Relaxed structures: Fe3Co2

Films of Fe3Co2 with (110) faces were cut to different thicknesses. Each has the bulk's composition, and bare surfaces. The in-plane lattice was held at the bulk's, and all atoms relaxed.

Fe3Co2 (P4/mmm), spin-polarized, relaxed in r2SCAN:
{"group": "P4/mmm", "cell": {"a": 2.835, "c": 14.248}, "sites": [["Co", "2h", 0.5, 0.5, 0.0994], ["Co", "2h", 0.5, 0.5, 0.298], ["Fe", "1a", 0, 0, 0], ["Fe", "1d", 0.5, 0.5, 0.5], ["Fe", "2g", 0, 0, 0.1997], ["Fe", "2g", 0, 0, 0.3981]]}

The (110) surface of Fe3Co2 (P4/mmm), 4.0 Å film, spin-polarized, relaxed in r2SCAN:
20
Lattice="14.2479 0 0 0 4.0092 0 0 0 14.9782" pbc="T T F"
Fe 7.124 0 6.481
Fe 0 2.005 6.484
Fe 2.805 2.005 6.495
Fe 5.624 2.005 6.549
Fe 8.624 2.005 6.549
Fe 11.443 2.005 6.495
Co 1.409 0 6.587
Co 4.224 0 6.565
Co 10.023 0 6.565
Co 12.839 0 6.587
Fe 5.624 0 8.43
Fe 8.624 0 8.43
Co 1.409 2.005 8.391
Co 4.224 2.005 8.413
Co 10.023 2.005 8.413
Co 12.839 2.005 8.391
Fe 0 0 8.494
Fe 2.805 0 8.484
Fe 11.443 0 8.484
Fe 7.124 2.005 8.497

The (110) surface of Fe3Co2 (P4/mmm), 4.0 Å film, spin-polarized, relaxed in PBEsol:
20
Lattice="13.9978 0 0 0 3.9653 0 0 0 14.9782" pbc="T T F"
Fe 6.999 0 6.544
Fe 0 1.983 6.493
Fe 2.778 1.983 6.491
Fe 5.566 1.983 6.532
Fe 8.432 1.983 6.532
Fe 11.22 1.983 6.491
Co 1.393 0 6.61
Co 4.169 0 6.602
Co 9.829 0 6.602
Co 12.605 0 6.61
Fe 5.566 0 8.447
Fe 8.432 0 8.447
Co 1.393 1.983 8.368
Co 4.169 1.983 8.376
Fe 6.999 1.983 8.435
Co 9.829 1.983 8.376
Co 12.605 1.983 8.368
Fe 0 0 8.485
Fe 2.778 0 8.487
Fe 11.22 0 8.487

The (110) surface of Fe3Co2 (P4/mmm), 5.9 Å film, spin-polarized, relaxed in r2SCAN:
30
Lattice="14.2479 0 0 0 4.0092 0 0 0 16.9565" pbc="T T F"
Fe 7.124 0 6.379
Co 1.42 0 6.544
Co 12.828 0 6.544
Fe 0 2.005 6.484
Fe 2.844 2.005 6.475
Fe 5.659 2.005 6.507
Fe 8.589 2.005 6.507
Fe 11.404 2.005 6.475
Co 4.267 0 6.551
Co 9.981 0 6.551
Fe 0 0 8.478
Fe 2.831 0 8.478
Fe 5.675 0 8.478
Fe 8.573 0 8.478
Fe 11.417 0 8.478
Co 1.416 2.005 8.478
Co 4.241 2.005 8.478
Fe 7.124 2.005 8.478
Co 10.007 2.005 8.478
Co 12.832 2.005 8.478
Co 1.42 0 10.412
Co 4.267 0 10.406
Co 9.981 0 10.406
Co 12.828 0 10.412
Fe 5.659 2.005 10.449
Fe 8.589 2.005 10.449
Fe 0 2.005 10.473
Fe 2.844 2.005 10.482
Fe 11.404 2.005 10.482
Fe 7.124 0 10.577

The (110) surface of Fe3Co2 (P4/mmm), 5.9 Å film, spin-polarized, relaxed in PBEsol:
30
Lattice="13.9978 0 0 0 3.9653 0 0 0 16.9565" pbc="T T F"
Fe 6.999 0 6.473
Fe 0 1.983 6.475
Fe 2.785 1.983 6.475
Fe 5.553 1.983 6.517
Fe 8.445 1.983 6.517
Fe 11.212 1.983 6.475
Co 1.396 0 6.59
Co 4.191 0 6.593
Co 9.807 0 6.593
Co 12.601 0 6.59
Fe 0 0 8.478
Fe 2.784 0 8.478
Fe 5.603 0 8.478
Fe 8.395 0 8.478
Fe 11.213 0 8.478
Co 1.387 1.983 8.478
Co 4.166 1.983 8.478
Fe 6.999 1.983 8.478
Co 9.832 1.983 8.478
Co 12.611 1.983 8.478
Co 1.396 0 10.366
Co 4.191 0 10.363
Co 9.807 0 10.363
Co 12.601 0 10.366
Fe 5.553 1.983 10.439
Fe 8.445 1.983 10.439
Fe 6.999 0 10.484
Fe 0 1.983 10.482
Fe 2.785 1.983 10.481
Fe 11.212 1.983 10.481

The (110) surface of Fe3Co2 (P4/mmm), 7.9 Å film, spin-polarized, relaxed in r2SCAN:
40
Lattice="14.2479 0 0 0 4.0092 0 0 0 18.9347" pbc="T T F"
Fe 7.124 0 6.385
Co 1.416 0 6.539
Co 4.252 0 6.539
Co 9.996 0 6.539
Co 12.832 0 6.539
Fe 0 2.005 6.467
Fe 2.836 2.005 6.463
Fe 5.65 2.005 6.499
Fe 8.597 2.005 6.499
Fe 11.412 2.005 6.463
Fe 7.124 2.005 8.448
Fe 0 0 8.457
Fe 2.835 0 8.456
Fe 5.672 0 8.453
Fe 8.576 0 8.453
Fe 11.413 0 8.456
Co 1.416 2.005 8.463
Co 4.246 2.005 8.47
Co 10.002 2.005 8.47
Co 12.832 2.005 8.463
Co 1.416 0 10.471
Co 4.246 0 10.464
Fe 7.124 0 10.487
Co 10.002 0 10.464
Co 12.832 0 10.471
Fe 0 2.005 10.478
Fe 2.835 2.005 10.479
Fe 5.672 2.005 10.481
Fe 8.576 2.005 10.481
Fe 11.413 2.005 10.479
Fe 5.65 0 12.436
Fe 8.597 0 12.436
Co 1.416 2.005 12.395
Co 4.252 2.005 12.396
Co 9.996 2.005 12.396
Co 12.832 2.005 12.395
Fe 0 0 12.467
Fe 2.836 0 12.471
Fe 11.412 0 12.471
Fe 7.124 2.005 12.55
